Relaxed point defects in W2TeSe3As3 (P312)

Each is one defect in a periodic cell, named by the atoms that it adds and removes. Nearby atoms may have rearranged, and its site needn't be the most stable one. Unless it was free, the lattice is the bulk crystal's, which may come from another functional.

One interstitial H atom (As18HSe18Te6W12, charge -1), loosely relaxed in r2SCAN+rVV10:
55
Lattice="9.858 5.6915 0 0 11.3831 0 0 0 11.7608" pbc="T T T"
Se 3.299 11.364 1.648
Se 1.657 2.824 1.653
Se 0.014 5.684 1.653
Se 6.586 5.678 1.657
Se 1.645 8.521 1.656
Se 4.944 8.513 1.658
Se 8.217 8.525 1.652
Se 4.93 14.214 1.658
Se 8.233 14.205 1.654
Te 3.293 5.678 1.873
Te 0.01 11.37 1.873
Te 6.58 11.371 1.874
H 3.034 12.836 4.307
As 2.349 11.671 5.073
As 2.167 3.86 5.229
As 5.447 5.736 5.216
As 8.772 7.629 5.21
As 5.466 9.54 5.238
As 8.784 11.452 5.244
As 5.476 13.31 5.196
As 2.103 7.683 5.318
As 8.81 15.188 5.26
As 1.126 1.954 6.496
As 4.374 3.825 6.504
As 7.665 5.732 6.506
As 4.356 7.633 6.544
As 7.682 9.541 6.522
As 4.396 11.485 6.514
As 7.676 13.37 6.532
As 1.112 5.764 6.568
As 0.886 9.281 6.79
Te 3.299 5.677 9.847
Te 0.01 11.367 9.844
Te 6.582 11.37 9.847
Se 1.662 2.829 10.066
Se 0.002 5.682 10.062
Se 6.576 5.679 10.068
Se 1.657 8.516 10.061
Se 4.949 8.522 10.068
Se 8.219 8.515 10.067
Se 3.289 11.371 10.068
Se 4.934 14.206 10.066
Se 8.232 14.216 10.064
W 0.01 1.913 11.739
W 1.626 4.714 11.738
W 4.967 4.709 11.743
W 0.017 7.574 11.734
W 3.297 7.605 11.742
W 6.585 7.57 11.743
W 1.678 10.398 11.739
W 4.916 10.401 11.74
W 8.252 10.406 11.741
W 3.3 13.262 11.742
W 6.582 13.298 11.741
W 8.201 16.095 11.742

One interstitial H atom (As48HSe48Te16W32, charge +1), relaxed in r2SCAN+rVV10:
145
Lattice="-9.858 -5.6915 -11.7608 -9.858 -5.6915 11.7608 -16.43 5.6915 0" pbc="T T T"
Se -13.143 -5.69 -10.084
Se -21.355 -2.851 -10.086
Se -14.785 -2.859 -10.084
Se -18.079 -2.849 -10.084
Se -22.997 0.005 -10.079
Te -26.295 -0.008 -9.867
As -20.814 -5.69 -6.539
As -14.24 -5.69 -6.542
As -24.096 -3.797 -6.538
As -17.524 -3.795 -6.538
As -10.952 -3.797 -6.536
As -27.384 -1.897 -6.541
As -20.812 -1.898 -6.542
As -14.241 -1.897 -6.542
As -24.098 -0.001 -6.538
As -17.527 0.001 -6.539
As -20.809 1.893 -6.532
As -15.337 -7.583 -5.227
As -18.618 -5.692 -5.226
As -12.047 -5.692 -5.221
As -28.479 -3.795 -5.217
As -21.909 -3.794 -5.217
As -15.336 -3.795 -5.22
As -8.763 -3.795 -5.217
As -25.194 -1.893 -5.223
As -18.623 -1.892 -5.223
As -12.05 -1.892 -5.224
As -21.904 -0.002 -5.219
As -15.333 0 -5.22
As -18.621 1.897 -5.215
Te -29.566 -5.7 -1.889
Te -22.998 -5.697 -1.887
Te -16.428 -5.666 -1.911
Te -26.286 -0.004 -1.887
Te -19.716 0 -1.89
Te -13.143 0.005 -1.889
Te -6.573 -0.004 -1.888
Se -18.088 -8.552 -1.689
Se -21.369 -8.549 -1.673
Se -26.288 -5.691 -1.672
Se -19.721 -5.687 -1.677
Se -13.145 -5.685 -1.679
Se -31.196 -2.868 -1.689
Se -27.912 -2.851 -1.674
Se -24.642 -2.858 -1.672
Se -11.506 -2.853 -1.671
Se -21.345 -2.849 -1.67
Se -18.076 -2.847 -1.672
Se -14.777 -2.838 -1.673
Se -8.209 -2.849 -1.671
Se -23.006 0.002 -1.671
Se -16.435 0.011 -1.673
Se -9.864 0.006 -1.671
Se -21.365 2.835 -1.672
Se -18.068 2.844 -1.673
Se -14.791 2.842 -1.672
W -23.006 -9.491 0.002
W -19.73 -9.462 0.002
H -16.427 -7.547 0.002
W -27.902 -6.659 0.002
W -24.67 -6.663 0.002
W -21.325 -6.663 0.003
W -18.11 -6.651 0.003
W -14.748 -6.65 0.002
W -31.244 -6.649 0.002
W -32.859 -3.808 0.002
W -29.56 -3.77 0.002
W -26.281 -3.8 0.002
W -22.997 -3.77 0.002
W -19.708 -3.8 0.003
W -16.429 -3.759 0.002
W -13.149 -3.798 0.001
W -9.863 -3.768 0.001
W -27.965 -0.972 0.002
W -24.619 -0.97 0.002
W -21.384 -0.967 0.002
W -18.046 -0.96 0.002
W -14.816 -0.96 0.002
W -11.48 -0.963 0.001
W -8.246 -0.967 0.002
W -4.906 -0.968 0.002
W -1.675 -0.968 0.002
W -23.004 1.893 0.002
W -19.719 1.926 0.001
W -16.431 1.901 0.002
W -13.146 1.933 0.001
W -9.858 1.898 0.002
W -6.573 1.923 0.002
W -14.763 4.735 0.002
Se -18.092 -8.562 1.693
Se -21.374 -8.541 1.678
Se -26.278 -5.69 1.676
Se -19.712 -5.687 1.683
Se -13.135 -5.685 1.681
Se -31.199 -2.86 1.694
Se -27.916 -2.859 1.677
Se -21.35 -2.857 1.674
Se -8.213 -2.857 1.674
Se -24.646 -2.85 1.676
Se -18.08 -2.839 1.676
Se -14.781 -2.846 1.676
Se -11.511 -2.845 1.674
Se -4.939 -2.848 1.676
Se -22.996 0.002 1.675
Se -16.425 0.011 1.676
Se -9.854 0.006 1.674
Se -18.073 2.836 1.676
Se -14.795 2.85 1.676
Te -29.566 -5.7 1.893
Te -22.999 -5.696 1.891
Te -16.427 -5.667 1.914
Te -26.286 -0.003 1.89
Te -19.716 0.001 1.893
Te -13.143 0.005 1.892
Te -6.574 -0.004 1.892
As -17.526 -7.588 5.222
As -20.813 -5.69 5.223
As -14.241 -5.691 5.226
As -24.095 -3.797 5.224
As -17.523 -3.797 5.228
As -10.952 -3.796 5.223
As -27.384 -1.898 5.218
As -20.813 -1.898 5.218
As -14.241 -1.896 5.218
As -7.668 -1.898 5.215
As -24.099 0 5.219
As -17.526 0.001 5.221
As -20.809 1.894 5.225
As -15.336 -7.585 6.539
As -18.619 -5.692 6.543
As -12.045 -5.693 6.539
As -21.908 -3.794 6.545
As -15.335 -3.793 6.546
As -8.764 -3.795 6.54
As -25.194 -1.893 6.537
As -18.623 -1.891 6.536
As -12.051 -1.892 6.537
As -21.905 -0.001 6.538
As -15.331 0 6.54
Te -26.295 -0.009 9.871
Se -13.153 -5.69 10.088
Se -18.074 -2.857 10.088
Se -14.78 -2.851 10.088
Se -21.35 -2.843 10.09
Se -23.007 0.005 10.084
